Relaxed crystal structures

CsVMo2O8 (P-3m1), relaxed in PBE:
{"group": "P-3m1", "cell": {"a": 5.722, "c": 8.41}, "sites": [["Cs", "1a", 0, 0, 0], ["V", "1b", 0, 0, 0.5], ["Mo", "2d", "1/3", "2/3", 0.297], ["O", "2d", "1/3", "2/3", 0.0901], ["O", "6i", 0.1614, 0.8386, 0.3641]]}

CsReO4 (I41/a), relaxed in PBE:
{"group": "I4_1/a", "origin": 2, "cell": {"a": 6.215, "c": 14.311}, "sites": [["Cs", "4b", 0, 0.25, 0.625], ["Re", "4a", 0, 0.25, 0.125], ["O", "16f", 0.093, 0.0395, 0.1947]]}

CsTcO4 (I41/a), relaxed in PBE:
{"group": "I4_1/a", "origin": 2, "cell": {"a": 6.142, "c": 14.509}, "sites": [["Cs", "4b", 0, 0.25, 0.625], ["Tc", "4a", 0, 0.25, 0.125], ["O", "16f", 0.0817, 0.0343, 0.1931]]}

CsPaO3 (Pm-3m), relaxed in PBE:
{"group": "Pm-3m", "cell": {"a": 4.453}, "sites": [["Cs", "1b", 0.5, 0.5, 0.5], ["Pa", "1a", 0, 0, 0], ["O", "3d", 0.5, 0, 0]]}

CsReO4 (I41/a), no spin, relaxed in PBE:
{"group": "I4_1/a", "origin": 2, "cell": {"a": 6.218, "c": 14.295}, "sites": [["Cs", "4a", 0, 0.25, 0.125], ["Re", "4b", 0, 0.25, 0.625], ["O", "16f", 0.0931, 0.0397, 0.6948]]}
